Relaxed structures: P-6m2 WC(10-10) on Cmcm BaPd(010)

5 cells of WC(10-10) on 2 of BaPd(010), with [2-423] along [10-1]; the film is strained by +0.8% and −2.3% in the plane and +0.5% along its normal. The learned potential PET-MAD placed the film on the substrate, for up to three pairs of terminations. DFT then relaxed up to 6 Å on each side of the interface, with the rest of the substrate held and the rest of the film rigid, and the same atoms of each slab alone.

The interface (8 Ba, 25 C, 8 Pd and 25 W atoms), relaxed in r2SCAN+rVV10:
66
Lattice="4.3947 4.611 0 -4.3947 4.611 0 0 0 35.84" pbc="T T F"
Ba -2.197 5.771 6.584
Ba 2.198 5.771 6.584
Pd -0.003 3.467 7.564
Pd -0.003 8.078 7.564
Pd 0.003 1.16 9.065
Pd 0.003 5.771 9.065
Ba -2.2 3.462 9.904
Ba 2.195 3.462 9.904
Ba 0 1.16 12.459
Ba -0.001 5.767 12.459
Pd -2.181 3.463 13.264
Pd 2.18 3.467 13.255
Pd -2.197 5.773 14.626
Pd 2.196 5.768 14.631
Ba 0.001 8.076 15.886
Ba 0 3.466 15.982
C 0.858 1.619 18.486
C -1.763 2.569 18.488
C 1.76 4.363 18.488
C -0.861 5.313 18.487
C -0.002 8.077 18.565
W -0.001 3.466 19.243
W -2.632 4.393 19.198
W 3.516 5.314 19.189
W 0.876 6.229 19.189
W -1.765 7.15 19.198
C 1.319 3.001 20.906
C -1.322 3.931 20.906
C -3.957 4.853 20.896
C 2.196 5.772 20.89
C -0.441 6.69 20.896
W -0.443 2.081 21.745
W 3.076 3.927 21.739
W 0.44 4.852 21.745
W -2.199 5.772 21.743
W 1.316 7.617 21.739
C 0.878 1.622 23.425
C -1.759 2.545 23.425
C 1.757 4.389 23.425
C -0.88 5.311 23.425
C -0.001 8.078 23.425
W -0.002 3.466 24.271
W -2.639 4.388 24.271
W 3.514 5.31 24.271
W 0.877 6.232 24.271
W -1.76 7.155 24.271
C 1.314 3.006 25.952
C -1.323 3.928 25.952
C -3.96 4.851 25.952
C 2.193 5.773 25.952
C -0.444 6.695 25.952
W -0.443 2.084 26.813
W 3.073 3.928 26.813
W 0.436 4.85 26.813
W -2.2 5.772 26.813
W 1.315 7.617 26.813
C 0.875 1.623 28.519
C -1.762 2.546 28.519
C 1.754 4.39 28.519
C -0.883 5.312 28.519
C -0.004 8.079 28.519
W -0.003 3.467 29.259
W -2.64 4.389 29.259
W 3.513 5.311 29.259
W 0.876 6.233 29.259
W -1.761 7.156 29.259

The strained slab of P-6m2 WC(10-10) alone (25 C and 25 W atoms), relaxed in r2SCAN+rVV10:
50
Lattice="4.3947 4.611 0 -4.3947 4.611 0 0 0 24" pbc="T T F"
C 0.877 1.626 6.65
C -1.759 2.548 6.65
C 1.756 4.392 6.65
C -0.881 5.315 6.65
C -0.002 8.081 6.65
W -0.002 3.47 7.272
W -2.639 4.393 7.272
W 3.514 5.315 7.272
W 0.877 6.237 7.272
W -1.76 7.159 7.272
C 1.317 3.009 8.986
C -1.32 3.931 8.986
C -3.957 4.853 8.986
C 2.196 5.776 8.986
C -0.441 6.698 8.986
W -0.441 2.087 9.82
W 3.075 3.931 9.82
W 0.438 4.854 9.82
W -2.199 5.776 9.82
W 1.317 7.62 9.82
C 0.878 1.626 11.5
C -1.759 2.548 11.5
C 1.757 4.393 11.5
C -0.88 5.315 11.5
C -0.001 8.082 11.5
W -0.002 3.47 12.346
W -2.639 4.392 12.346
W 3.513 5.314 12.346
W 0.877 6.236 12.346
W -1.76 7.159 12.346
C 1.314 3.01 14.028
C -1.323 3.932 14.028
C -3.96 4.855 14.028
C 2.193 5.777 14.028
C -0.444 6.699 14.028
W -0.443 2.088 14.888
W 3.073 3.932 14.888
W 0.436 4.854 14.888
W -2.201 5.776 14.888
W 1.315 7.621 14.888
C 0.875 1.627 16.594
C -1.762 2.55 16.594
C 1.753 4.394 16.594
C -0.883 5.316 16.594
C -0.004 8.083 16.594
W -0.003 3.471 17.334
W -2.64 4.393 17.334
W 3.513 5.315 17.334
W 0.876 6.237 17.334
W -1.761 7.16 17.334
